Relaxed structures from a DFT study of a free-standing (010) film of 6 cation layers cut from polar orthorhombic (Pca21) Hf0.5Zr0.5O2; polar axis c, Hf and Zr in alternate planes, with 1 × (O added as a peroxide) on each face per 27 Å² cell

They can include metastable forms, forms that only their symmetry keeps from distorting, and reference structures, such as a clean host or a free molecule. Many lattices were held, and may come from another functional. Learned potentials proposed many of the starting structures, and made any amorphous part.

A film (6 Hf, 26 O and 6 Zr atoms), relaxed in r2SCAN+rVV10:
38
Lattice="5.0614 0 0 -0.0189 5.2481 0 0 0 29.1" pbc="T T F"
O 0.326 2.995 7.039
O 4.302 4.027 7.021
O 2.306 0.969 7.336
Hf 0.979 4.849 8.016
Zr 3.595 2.286 8.248
O 4.935 0.867 9.086
O 2.383 3.914 9.148
O 4.877 3.507 9.555
O 2.593 1.393 9.927
Zr 3.77 5.056 10.648
Hf 1.305 2.772 10.73
O 0.559 4.609 11.641
O 2.997 3.415 11.722
O 0.464 1.89 12.31
O 3.087 0.699 12.43
Hf 1.255 0.173 13.366
Zr 3.755 2.461 13.383
O -0.011 3.866 14.35
O 2.478 4.044 14.363
O -0.001 1.242 14.749
O 2.487 1.42 14.737
Hf 1.246 2.797 15.733
Zr 3.746 5.085 15.717
O 3.078 3.323 16.67
O 0.455 4.514 16.79
O 3.007 0.791 17.378
O 0.569 1.985 17.459
Hf 1.316 0.147 18.37
Zr 3.781 2.432 18.452
O 2.584 4.017 19.173
O 4.887 0.883 19.545
O 2.393 1.29 19.952
O 4.927 3.491 20.014
Zr 3.587 4.91 20.852
Hf 0.99 2.226 21.084
O 2.298 3.593 21.764
O 0.337 0.371 22.06
O 4.313 1.403 22.079

A film (6 Hf, 26 O and 6 Zr atoms), relaxed in r2SCAN+rVV10:
38
Lattice="5.0614 0 0 -0.0189 5.2481 0 0 0 29" pbc="T T F"
O 0.338 3.003 7.006
O 4.315 4.036 6.986
O 2.32 0.975 7.301
Hf 0.992 4.858 7.983
Zr 3.609 2.292 8.213
O 4.957 0.88 9.061
O 2.39 3.914 9.11
O 4.882 3.518 9.516
O 2.611 1.393 9.891
Zr 3.781 5.055 10.614
Hf 1.306 2.762 10.687
O 0.559 4.59 11.614
O 2.993 3.414 11.682
O 0.46 1.866 12.25
O 3.076 0.691 12.396
Hf 1.268 0.153 13.332
Zr 3.751 2.449 13.334
O 5.047 3.843 14.284
O 2.497 4.028 14.35
O -0.004 1.232 14.664
O 2.506 1.412 14.737
Hf 1.221 2.808 15.665
Zr 3.788 5.107 15.705
O 2.994 3.303 16.709
O 0.55 4.522 16.658
O 0.472 1.806 17.311
O 3.094 0.574 17.452
Zr 3.855 2.525 18.318
Hf 1.265 0.223 18.419
O 0.098 3.867 19.152
O 2.347 1.772 19.464
O 4.963 1.336 19.91
O 2.419 4.393 19.959
Hf 1.124 2.941 20.769
Zr 3.598 0.354 21.075
O 4.89 4.247 21.733
O 1.808 1.245 22.014
O 2.882 2.288 21.978

A film (6 Hf, 26 O and 6 Zr atoms), relaxed in r2SCAN+rVV10:
38
Lattice="5.0614 0 0 -0.0189 5.2481 0 0 0 29" pbc="T T F"
O 1.785 3.892 6.995
O 2.861 4.934 7.029
O 4.886 1.643 7.279
Zr 3.577 3.002 7.933
Hf 1.123 0.336 8.24
O 2.411 1.794 9.04
O 4.947 3.975 9.101
O 2.332 4.42 9.549
O 0.095 1.256 9.859
Hf 1.25 2.857 10.589
Zr 3.848 5.155 10.696
O 3.093 3.188 11.541
O 0.471 4.442 11.698
O 3.011 0.666 12.324
O 0.578 1.904 12.351
Zr 3.78 2.475 13.3
Hf 1.232 0.181 13.353
O 5.022 3.853 14.316
O 2.495 4.018 14.293
O 5.032 1.229 14.684
O 2.504 1.394 14.707
Hf 1.223 2.806 15.646
Zr 3.771 5.099 15.699
O 0.57 4.529 16.648
O 3.003 3.29 16.675
O 0.482 1.818 17.301
O 3.105 0.565 17.459
Zr 3.86 2.532 18.303
Hf 1.262 0.234 18.41
O 0.088 3.881 19.141
O 2.345 1.797 19.45
O 4.96 1.353 19.898
O 2.404 4.42 19.96
Hf 1.117 2.962 20.76
Zr 3.59 0.38 21.067
O 4.881 4.269 21.721
O 1.8 1.27 22.005
O 2.875 2.312 21.969
